Relaxed surfaces of HfIn6Lu21N28 (R-3)

Miller indices refer to the conventional cell with roughly a = 8.8 Å, c = 32.3 Å. A slab's termination, or an adsorbate's site, needn't be the most stable one. Unless it was free, the lattice is the bulk crystal's, which may come from another functional.

A (01-12) slab (2 Hf, 12 In, 42 Lu and 56 N atoms), relaxed in r2SCAN:
112
Lattice="8.8408 0 0 0 11.9659 0 0 0 29.5964" pbc="T T F"
N 2.951 11.833 7.724
Lu 4.715 1.065 7.888
N 6.548 2.538 8.223
In 3.838 10.018 8.327
Lu 8.362 3.9 8.407
N 1.363 5.338 8.734
N 5.853 11.381 8.7
Lu 7.677 0.788 8.935
Lu 3.143 6.743 8.894
N 0.673 2.252 9.196
N 4.968 8.245 9.247
Lu 2.528 3.631 9.439
In 6.965 9.637 9.447
Lu 1.953 0.321 9.569
N 4.389 5.105 9.66
N 0.029 10.957 9.698
Lu 6.244 6.51 9.902
N 3.88 1.76 9.967
Lu 5.708 3.219 10.155
N 8.123 7.866 10.159
In 1.183 9.182 10.313
N 7.586 4.614 10.45
Lu 0.581 6.029 10.68
N 3.253 10.47 10.715
Lu 5.077 11.896 10.849
N 2.579 7.364 10.973
N 7.008 1.277 11.1
Hf 4.369 8.766 11.323
Lu 0.04 2.661 11.355
N 1.927 4.074 11.585
N 6.2 10.025 11.639
Lu 3.786 5.472 11.844
Lu 8.252 11.42 11.849
N 5.634 6.889 11.999
N 1.272 0.852 12.134
Lu 3.171 2.224 12.3
In 7.575 8.229 12.353
N 5.069 3.658 12.57
N 0.643 9.586 12.601
Lu 6.95 5.034 12.791
Lu 2.506 10.99 12.808
N 0 6.395 13.041
N 4.43 0.413 13.067
Lu 6.316 1.793 13.28
In 1.87 7.764 13.308
N 8.217 3.206 13.548
N 3.808 9.114 13.487
Lu 1.262 4.586 13.786
Lu 5.693 10.505 13.826
N 3.148 5.952 14.038
N 7.571 11.872 14.076
Lu 0.636 1.314 14.313
In 5.045 7.306 14.307
N 2.527 2.723 14.533
N 6.937 8.651 14.585
Lu 4.42 4.103 14.785
Lu 0 10.031 14.811
N 6.324 5.483 15.011
N 1.893 11.411 15.063
Lu 3.784 0.854 15.284
In 8.216 6.827 15.289
N 5.69 2.262 15.52
N 1.272 8.182 15.558
Lu 7.568 3.629 15.771
Lu 3.158 9.547 15.81
N 5.045 10.928 16.048
N 0.612 5.02 16.11
Lu 6.945 0.376 16.316
In 2.551 6.37 16.288
N 8.831 1.755 16.529
N 4.42 7.739 16.555
Lu 1.914 3.144 16.789
Lu 6.311 9.1 16.806
N 3.777 4.548 16.996
N 8.192 10.476 17.026
In 5.686 5.905 17.243
Lu 1.249 11.91 17.296
N 3.148 1.316 17.462
N 7.627 7.245 17.597
Lu 5.009 2.714 17.747
Lu 0.635 8.662 17.753
N 7.061 4.109 17.957
N 2.493 10.059 18.011
Lu 4.38 11.473 18.242
Hf 0.051 5.368 18.273
N 6.253 0.891 18.497
N 1.842 6.77 18.623
Lu 8.184 2.238 18.748
N 1.168 3.664 18.881
Lu 3.84 8.105 18.917
N 5.675 9.52 19.147
In 3.238 4.952 19.283
N 5.138 6.268 19.438
Lu 7.553 10.915 19.441
N 0.54 0.408 19.629
Lu 7.017 7.624 19.695
N 4.391 3.176 19.899
N 0.032 9.029 19.937
Lu 2.467 1.847 20.028
In 6.296 4.497 20.149
Lu 1.893 10.503 20.158
N 8.293 5.889 20.349
N 3.748 11.882 20.4
Lu 5.584 1.38 20.662
Lu 1.277 7.391 20.703
N 7.408 2.753 20.896
N 3.057 8.795 20.863
Lu 4.899 10.234 21.19
In 0.583 4.116 21.269
N 6.713 11.595 21.374
Lu 8.546 1.103 21.708
N 1.469 2.301 21.873

A (01-12) slab (2 Hf, 12 In, 42 Lu and 56 N atoms), relaxed in r2SCAN:
112
Lattice="8.8408 0 0 0 11.9659 0 0 0 29.1198" pbc="T T F"
Lu 0.409 9.911 7.672
N 6.676 5.42 7.77
N 2.087 11.206 7.963
In 8.268 6.771 8.076
Lu 3.967 0.652 8.187
N 1.367 8.166 8.408
N 5.746 2.029 8.5
Lu 7.473 3.556 8.54
Lu 3.282 9.497 8.74
N 5.094 10.923 8.97
N 0.624 5.031 9.054
Lu 6.977 0.394 9.212
In 2.464 6.375 9.23
N 0.012 1.799 9.43
N 4.451 7.74 9.435
In 5.513 5.852 9.459
Lu 1.794 3.251 9.65
Lu 6.32 9.055 9.639
N 8.29 10.418 9.614
N 3.713 4.607 9.88
Lu 1.302 11.956 9.972
N 3.192 1.319 10.206
N 7.679 7.264 10.448
Lu 5.011 2.787 10.45
Lu 0.654 8.639 10.633
N 7.034 4.076 10.765
N 2.593 9.981 10.862
Hf 8.693 5.473 11.013
Lu 4.452 11.402 11.139
N 6.361 0.808 11.354
N 1.811 6.8 11.397
Lu 8.206 2.237 11.572
Lu 3.808 8.087 11.628
N 1.234 3.631 11.762
N 5.736 9.535 11.798
In 3.19 4.987 12.08
Lu 7.603 10.958 12.13
N 0.667 0.365 12.295
N 5.03 6.355 12.454
Lu 2.534 1.8 12.565
Lu 6.903 7.664 12.574
N 4.423 3.129 12.785
N 0.008 9.121 12.843
In 6.278 4.521 13.014
Lu 1.91 10.489 13.051
N 8.222 5.862 13.251
N 3.811 11.896 13.309
Lu 5.698 1.356 13.553
Lu 1.254 7.215 13.572
N 7.575 2.694 13.791
N 3.159 8.616 13.833
In 0.618 4.038 14.045
Lu 5.046 10.017 14.082
N 6.952 11.408 14.279
N 2.497 5.389 14.363
Lu 0.021 0.864 14.536
Lu 4.399 6.738 14.584
N 1.923 2.214 14.757
N 6.309 8.16 14.84
Lu 8.216 9.551 15.037
In 3.802 3.564 15.075
N 5.686 4.908 15.328
N 1.262 10.952 15.287
Lu 3.166 0.387 15.548
Lu 7.563 6.246 15.566
N 0.609 7.672 15.811
N 5.039 1.74 15.869
In 6.983 3.081 16.105
Lu 2.51 9.079 16.069
N 8.838 4.473 16.335
N 4.412 10.447 16.277
Lu 6.359 11.904 16.546
Lu 1.886 5.802 16.555
N 8.231 1.247 16.666
N 3.753 7.237 16.825
In 1.231 2.615 17.04
Lu 5.658 8.61 16.99
N 7.525 10.033 17.322
N 3.187 3.971 17.357
Lu 5.055 5.365 17.548
Lu 0.612 11.481 17.492
N 2.609 0.802 17.723
N 6.9 6.794 17.766
Lu 8.809 8.166 17.981
Hf 4.568 2.129 18.107
N 1.828 9.587 18.258
N 6.228 3.526 18.355
Lu 3.767 10.929 18.487
N 5.582 0.338 18.672
Lu 8.25 4.815 18.67
N 1.229 6.283 18.914
Lu 3.119 7.612 19.148
N 0.708 2.995 19.24
Lu 2.627 4.351 19.47
N 4.971 9.149 19.506
Lu 6.942 10.513 19.481
In 7.749 1.75 19.661
N 4.409 5.803 19.689
N 8.81 11.828 19.685
In 1.957 1.227 19.889
Lu 6.284 7.208 19.908
N 3.797 2.571 20.065
N 8.167 8.645 20.15
Lu 1.138 10.071 20.38
Lu 5.788 4.046 20.58
N 7.516 5.573 20.62
N 3.053 11.402 20.712
Lu 0.453 6.95 20.932
In 4.994 0.831 21.044
N 2.334 8.362 21.157
N 6.585 2.182 21.349
Lu 4.011 9.657 21.448
